Relaxed structures from a DFT study of an O vacancy near the interface of amorphous Al2O3 on amorphous InGaZnO4

They can include metastable forms and reference structures, such as a clean host or a free molecule. Learned potentials proposed many of the starting structures, and made any amorphous part.

A periodic cell (Al104Ga40In40O315Zn40, charge +1, net moment 1 μB), relaxed in HSE06:
539
Lattice="11 11 0 -11 11 0 0 0 25.6374" pbc="T T T"
O -3.424 9.462 0.22
O 7.577 9.462 0.218
O 0.267 9.902 0.222
O 0.26 20.905 0.226
Ga -2.704 3.75 0.303
Ga -2.691 14.75 0.296
In 2.583 3.953 0.487
In 2.588 14.948 0.478
O -5.31 7.191 0.625
O 5.697 7.191 0.635
Zn 6.914 11.226 0.65
Zn -4.082 11.227 0.653
Zn -7.46 11.549 0.666
Zn 3.547 11.544 0.667
In -1.593 9.07 1.042
In -1.593 20.071 1.044
O -2.024 5.322 1.08
In -7.426 7.516 1.056
In 3.579 7.517 1.062
O 1.391 7.704 1.115
Ga -5.313 16.308 1.064
O -2.019 16.326 1.068
Ga 5.685 16.309 1.059
In -0.045 17.13 1.142
O 1.389 18.709 1.11
In -0.05 6.129 1.152
O -5.159 14.227 1.171
O 5.842 14.221 1.163
O 3.835 5.397 1.287
O 3.834 16.395 1.278
O -1.924 2.679 1.611
Zn -0.014 2.883 1.615
O -7.663 9.813 1.58
O 3.338 9.809 1.583
O -7.944 13.212 1.635
O 3.064 13.21 1.632
O -1.91 13.683 1.606
Zn -0.002 13.884 1.608
O 0.385 0.953 1.723
O 0.396 11.952 1.716
Zn -9.54 9.643 1.815
Zn 1.459 9.639 1.817
O 0.916 4.47 2.186
O 0.919 15.473 2.18
O -5.184 11.286 2.326
O 5.813 11.284 2.322
O -1.346 7.533 2.518
O -2.197 10.565 2.469
O 8.803 10.558 2.482
O -1.343 18.529 2.514
Ga -5.19 13.108 2.562
Ga 5.812 13.106 2.559
O -4.624 5.569 2.848
Zn -2.561 5.796 2.933
O -4.622 16.572 2.854
Zn -2.561 16.802 2.916
O -6.709 7.702 3.063
O 4.29 7.704 3.073
Ga -0.631 11.289 3.069
Ga 10.367 11.287 3.082
Ga -8.154 13.021 3.432
Ga 2.851 13.019 3.429
Zn -2.149 2.856 3.516
O 0.408 9.722 3.487
In -6.733 9.879 3.46
In 4.27 9.882 3.46
Zn -2.149 13.864 3.508
O 0.409 20.72 3.484
O 1.059 6.713 3.708
O 1.067 17.713 3.709
O -3.835 13.055 3.81
O 7.16 13.051 3.816
Ga -0.257 7.975 3.948
O -6.398 13.667 3.876
O 4.605 13.664 3.875
Ga -0.252 18.972 3.943
Ga 1.352 4.871 3.967
Zn -6.007 15.676 3.97
Zn 5 15.672 3.968
Ga 1.359 15.871 3.96
In -3.629 10.907 4.112
In 7.377 10.904 4.125
O 2.907 11.349 4.135
O -8.094 11.35 4.13
O -1.699 4.545 4.266
Zn 2.874 7.118 4.257
In -4.992 7.329 4.276
In 6.007 7.331 4.286
O -1.702 15.555 4.255
Zn 2.884 18.117 4.26
O 1.649 3.008 4.369
O -4.981 9.387 4.411
O 6.018 9.389 4.416
O 1.651 14.007 4.358
O -0.884 1.453 4.483
O -0.88 12.454 4.47
O 3.213 5.186 4.568
O 3.218 16.182 4.56
O -3.114 6.897 4.994
Zn -9.394 10.178 5.026
Zn 1.604 10.181 5.03
O -3.111 17.919 4.999
O -8.029 8.831 5.12
O 2.961 8.827 5.13
O -2.264 10.064 5.48
O 8.743 10.075 5.502
Ga -5.297 13.409 5.497
Ga 5.714 13.405 5.494
O -4.832 15.211 5.519
O 6.172 15.209 5.52
Zn 0.127 2.959 5.668
O -0.384 8.115 5.743
Zn 0.136 13.956 5.656
O -0.373 19.12 5.737
O 0.855 4.912 5.888
O -4.418 11.887 5.936
O 6.576 11.875 5.938
O 0.863 15.907 5.887
In -2.774 16.026 5.932
In -2.766 5.004 5.952
O -5.937 6.848 6.124
O 5.07 6.846 6.141
In 2.787 4.039 6.373
In -1.233 11.532 6.45
In 2.8 15.038 6.364
In -2.367 8.224 6.545
In 9.767 11.542 6.484
O -6.86 13.328 6.584
O 4.152 13.327 6.584
In -2.35 19.238 6.559
Zn 0.265 6.541 6.714
O -10.18 10.743 6.72
O 0.809 10.733 6.729
Zn 0.283 17.547 6.704
In -7.128 8.307 6.923
In 3.865 8.301 6.924
O -1.268 2.602 7.039
O -1.247 13.588 7.03
Zn -8.261 11.946 7.102
Zn 2.763 11.943 7.101
O 1.493 2.538 7.186
O 1.508 13.521 7.167
O -6.841 10.403 7.288
O 4.151 10.4 7.298
Zn -5.369 5.406 7.385
O -1.624 6.314 7.366
Zn -5.372 16.401 7.399
O -1.612 17.32 7.35
O 1.722 7.693 7.622
O 1.736 18.706 7.601
In -4.631 10.822 7.655
In 6.373 10.824 7.668
O -3.576 4.432 7.786
O -3.93 8.824 7.811
O 7.059 8.82 7.812
O -3.573 15.45 7.772
Ga 0.824 9.309 7.924
Ga 0.819 20.314 7.911
O 3.989 4.499 8.007
O 3.992 15.5 7.999
O -2.558 11.429 8.121
O 8.44 11.422 8.15
In -2.908 13.564 8.46
In 8.081 13.557 8.511
Ga -6.585 13.721 8.551
Ga 4.42 13.726 8.552
O -0.856 9.086 8.683
O -4.909 12.907 8.652
O 6.08 12.875 8.655
O -0.862 20.069 8.66
In 0.224 3.012 8.799
In 0.275 14.025 8.782
Zn -2.452 5.517 9.014
O -6.791 8.342 9.021
O 4.188 8.326 9.017
Zn -2.447 16.538 8.984
O -7.664 12.175 9.111
O 3.332 12.179 9.131
Ga -7.103 10.24 9.181
Ga 3.878 10.229 9.185
O -5.076 6.119 9.286
O 5.936 6.099 9.336
O -9.014 9.778 9.339
O 1.975 9.785 9.358
O -0.037 1.095 9.559
O -1.574 3.79 9.641
Zn 2.268 7.568 9.573
In -4.699 8.149 9.643
In 6.28 8.143 9.629
O -1.549 14.812 9.579
Zn 2.28 18.634 9.566
O -0.057 12.165 9.663
O -5.287 10.398 9.776
O 5.686 10.368 9.803
In -1.633 10.909 9.935
O 1.634 3.907 10.009
In 9.369 10.917 9.984
O 1.705 14.9 9.983
Zn -9.332 11.512 10.139
O -2.66 7.065 10.236
Ga -1.007 7.921 10.171
Zn 1.658 11.518 10.158
O -2.658 18.051 10.231
Ga -1.002 18.911 10.151
Ga 4.715 5.271 10.413
O 0.494 6.936 10.414
O -6.506 14.427 10.379
O 4.536 14.434 10.368
Ga 4.717 16.292 10.382
O 0.515 17.958 10.386
Zn -4.841 12.252 10.546
Zn 6.128 12.233 10.556
O -2.886 12.505 10.579
O 8.079 12.482 10.591
O 3.259 6.432 10.776
O 3.232 17.447 10.764
Ga 2.835 3.025 11.17
Ga 2.877 14.004 11.171
O -1.239 9.404 11.327
O -1.267 20.364 11.322
In 1.111 5.301 11.599
In -1.73 13.896 11.582
In 1.304 16.389 11.556
In -1.837 2.821 11.747
O -8.826 12.416 11.719
O 2.142 12.428 11.746
O 3.379 9.348 11.899
O -7.601 9.375 11.869
O -5.552 5.942 12.039
Zn -3.453 6.273 11.98
Ga -6.759 7.534 11.996
Ga 4.215 7.516 12
O 5.893 8.42 11.958
O -5.094 8.496 11.951
Zn -3.47 17.278 11.95
O 5.439 5.829 12.129
O -5.688 12.232 12.242
O 5.242 12.205 12.243
O -0.022 14.787 12.153
O -0.083 3.661 12.269
O -2.889 4.515 12.405
Zn 4.987 10.321 12.427
Zn -5.992 10.354 12.425
O -2.869 15.505 12.382
O 2.769 4.257 12.505
O 2.883 15.259 12.483
O -0.874 1.068 12.804
O -0.917 12.284 12.914
Ga 0.946 1.263 13.072
Ga -1.22 8.937 13.116
Ga 0.947 12.296 13.132
Ga -1.197 19.924 13.117
O -2.704 7.762 13.216
O -2.698 18.721 13.234
O 0.531 8.269 13.449
Ga -8.699 9.123 13.35
Ga 2.255 9.112 13.358
O 0.558 19.273 13.437
Zn 4.199 4.971 13.463
O 3.273 7.308 13.534
Zn 4.363 15.904 13.452
O 3.281 18.361 13.529
O 0.539 5.601 13.648
Ga 5.93 13.034 13.694
Ga -5.233 13.238 13.684
O 0.743 16.613 13.659
Ga -4.312 8.449 13.769
Ga 6.69 8.413 13.769
O 7.78 13.169 13.765
O -9.456 10.753 13.939
Al 0.153 15.012 13.891
O 1.495 10.755 13.951
O -3.412 13.428 14.038
O 5.875 14.831 14.036
Al 0.035 3.975 14.054
Al -3.25 4.053 14.067
O -4.754 10.197 14.071
O 6.23 10.155 14.076
Al -2.933 15.13 14.074
O 1.011 2.533 14.349
O 1.117 13.639 14.342
O 9.488 9.916 14.607
O -1.515 9.961 14.592
Al 0.616 6.96 14.666
Al 0.699 17.981 14.668
In -1.766 12.092 14.84
In 9.297 12.054 14.791
O -1.36 14.954 14.833
O -1.571 3.78 14.853
O -3.522 5.583 15.038
O -3.575 16.508 15.003
O -7.873 9.236 15.123
O 3.077 9.21 15.112
O -5.25 7.624 15.226
O 5.758 7.587 15.239
O 4.146 5.661 15.332
Al -7.325 7.519 15.344
Al 3.62 7.492 15.339
O 5.32 12.44 15.379
O -5.744 12.498 15.361
O 4.156 16.707 15.364
O -0.816 7.232 15.631
Al -4.852 10.974 15.647
O -0.786 18.208 15.58
O 1.968 6.738 15.735
Al -9.039 10.435 15.681
Al 1.935 10.433 15.696
Al 6.177 10.917 15.673
Al -5.146 5.689 15.84
O 2.007 17.782 15.789
O 3.054 3.409 15.862
O 3.104 14.417 15.884
Al -5.177 16.742 15.873
Al -1.176 8.978 16.044
Al -2.351 17.471 16.03
Al 1.385 2.507 16.103
O 0.649 4.258 16.124
Al 2.397 5.028 16.123
Al -2.391 6.5 16.102
Al 1.432 13.543 16.122
Al -1.146 19.949 16.055
O -3.213 11.332 16.22
O 7.817 11.292 16.218
Al 2.519 16.069 16.153
O -8.749 12 16.336
O 2.249 12.004 16.32
O 8.208 8.216 16.355
O -2.813 8.277 16.366
O 0.448 9.664 16.4
O -0.46 12.905 16.376
Al 4.621 13.754 16.435
O 0.747 15.275 16.4
O 0.481 20.642 16.385
O -0.469 1.859 16.463
Al -6.444 13.754 16.459
Al -1.178 3.56 16.673
Al -1.088 14.599 16.692
O -5.226 15.08 16.684
O 5.526 9.729 16.794
O -5.471 9.79 16.79
O 5.768 15.101 16.791
Al 6.541 8.226 16.943
Al -4.493 8.251 16.927
O -2.076 5.121 17.203
O -2.894 13.789 17.223
O 8.081 13.776 17.247
O -2.075 16.126 17.159
O -4.306 6.413 17.347
O 3.943 7.64 17.284
O -6.996 7.685 17.309
O -4.337 17.383 17.359
Al -3.701 4.285 17.638
Al -3.698 15.285 17.594
O 2.717 10.145 17.682
O -8.27 10.159 17.706
Al 4.182 9.29 17.846
Al 7.901 12.122 17.778
Al -3.099 12.151 17.79
O 2.512 5.204 17.88
Al -6.791 9.335 17.86
O 4.308 12.914 17.938
O 2.624 16.236 17.915
O -6.713 12.945 17.971
O 1.528 2.573 18.08
Al 0.967 9.572 18.113
O 1.54 13.537 18.115
Al 0.991 20.57 18.101
Al -8.379 12.045 18.177
Al 2.639 12.04 18.163
Al 2.727 6.865 18.357
Al 2.778 17.905 18.36
O -0.691 3.499 18.511
O -0.703 14.485 18.529
Al 1.155 15.328 18.515
O 1.372 7.935 18.572
O -0.806 9.084 18.601
O 6.488 11.507 18.646
O 1.39 18.939 18.579
O -0.803 20.075 18.567
Al -0.121 1.78 18.659
Al 1.135 4.294 18.657
O -4.267 8.509 18.71
O 6.749 8.477 18.714
O -4.512 11.545 18.665
O -1.657 11.803 18.744
Al -0.095 12.794 18.737
O -10.13 11.2 18.838
O 9.327 11.788 18.752
O 0.101 16.742 18.844
O 0.108 5.737 18.899
O 0.872 11.19 18.868
Al -3.798 6.795 19.139
Al -3.789 17.76 19.149
Al -1.552 5.04 19.221
Al -1.535 16.03 19.228
O -3.537 4.73 19.334
O -2.063 6.825 19.322
Al -0.312 7.427 19.29
O -3.542 15.725 19.304
O -2.057 17.811 19.332
Al -0.298 18.418 19.272
Al -5.887 12.499 19.503
Al 5.124 12.487 19.479
O 4.551 9.323 19.624
O -6.441 9.356 19.641
Al -1.513 10.302 19.671
Al 9.485 10.282 19.659
Al 6.382 9.949 19.796
Al -4.617 9.971 19.808
O -7.663 11.866 19.909
O 3.352 11.856 19.888
O 3.467 6.725 19.954
O 3.479 17.77 19.977
O -5.04 6.387 20.345
O 5.953 6.372 20.344
O 1.849 15.272 20.311
O 1.87 4.24 20.355
O 0.446 1.91 20.456
O -3.004 10.186 20.515
O 7.996 10.153 20.503
O 0.447 12.897 20.502
O -5.015 13.799 20.465
O 5.99 13.787 20.452
Al 4.852 7.749 20.745
Al -10.031 11.195 20.727
Al -6.136 7.766 20.756
O -8.954 9.748 20.845
Al 0.975 11.178 20.753
Al -4.85 15.613 20.792
Al 6.152 15.617 20.783
O -1.236 4.704 20.949
O 2.062 9.737 20.856
O 5.576 11.334 20.881
O -5.425 11.351 20.9
O 0.104 7.459 21.012
Al -7.258 10.436 20.969
Al 3.755 10.442 20.952
O -1.225 15.699 20.951
Al 2.947 16.472 21.035
O 0.111 18.452 20.998
Al 2.948 5.465 21.067
O -0.564 10.368 21.108
O -0.562 21.369 21.09
O 6.204 8.771 21.447
Al 1.294 2.994 21.484
O -4.78 8.781 21.454
Al 1.314 14.03 21.454
O 4.375 4.564 21.641
O 4.371 15.56 21.617
Al 0.056 5.769 21.817
Al 1.657 8.158 21.78
Al -4.397 12.66 21.824
Al 6.601 12.654 21.814
Al 0.075 16.768 21.815
Al 1.66 19.166 21.766
O 3.62 8.246 22.001
O -7.371 8.303 22.002
Al -3.401 9.624 22.141
Al 7.591 9.61 22.132
O 1.828 6.276 22.159
O -2.738 13.345 22.249
O 8.26 13.341 22.248
O 1.848 17.293 22.151
O -3.82 4.849 22.301
O -3.813 15.854 22.3
Al -2.137 4.195 22.394
Al -2.129 15.2 22.395
O -10.004 11.464 22.536
O 2.689 13.448 22.483
O -8.316 13.457 22.509
O 0.436 3.977 22.638
O 1.006 11.428 22.56
O 0.469 14.997 22.633
O -7.139 10.943 22.765
O 3.866 10.93 22.753
Al -0.395 10.226 22.89
Al -6.857 14.358 22.918
Al 4.143 14.357 22.898
Al -0.398 21.235 22.873
O -1.944 9.07 22.998
O 9.056 9.069 22.986
O -4 11.109 23.015
O 6.994 11.099 23
O -1.215 5.93 23.093
O -5.393 13.387 23.131
O 5.605 13.382 23.119
O -1.207 16.933 23.086
O 0.755 8.83 23.277
Al -8.54 11.854 23.31
Al 2.471 11.852 23.305
O 0.758 19.849 23.268
O -5.966 6.468 23.564
O 5.038 6.454 23.59
Al -6.851 7.934 23.625
Al 4.152 7.918 23.629
Al -4.427 5.763 23.701
Al -5.649 10.849 23.728
Al 5.352 10.838 23.722
Al -4.42 16.758 23.707
Al -1.718 7.454 23.762
Al -1.714 18.456 23.754
Al -2.301 12.719 23.863
Al 8.698 12.722 23.864
O -1.694 3.54 24.199
O -3.418 7.16 24.185
O -5.631 9.142 24.239
O 5.371 9.132 24.234
O -1.012 11.526 24.182
O 9.987 11.526 24.176
O -1.679 14.539 24.19
O -3.413 18.158 24.184
Al 0.092 3.926 24.328
Al 0.107 14.927 24.319
O -6.938 14.477 24.682
O 4.06 14.472 24.665
O 2.836 8.05 24.761
O 2.832 19.056 24.756
Al 1.044 8.383 25.009
O -8.867 11.531 24.965
O 2.147 11.535 24.964
Al -5.283 13.65 25.021
Al 5.713 13.644 25.011
Al 1.041 19.392 25.002
O -4.315 4.615 25.094
O -4.307 15.61 25.097
O 0.997 5.122 25.222
O -0.735 7.653 25.229
Al -4.443 8.22 25.18
Al 6.56 8.216 25.181
O -5.804 11.816 25.223
O 5.195 11.809 25.214
O -3.494 12.962 25.176
O 7.5 12.956 25.172
O 1.004 16.124 25.218
O -0.731 18.657 25.221
O 0.561 2.562 25.33
O 0.576 13.563 25.322
Al 0.426 0.737 25.491
Al 0.437 11.736 25.484
